Relaxed crystal structures

Ti5In2Al (I4/mmm), relaxed in r2SCAN:
{"group": "I4/mmm", "cell": {"a": 4.106, "c": 17.104}, "sites": [["Ti", "2a", 0, 0, 0], ["Ti", "8g", 0, 0.5, 0.1173], ["In", "4e", 0, 0, 0.2492], ["Al", "2b", 0, 0, 0.5]]}
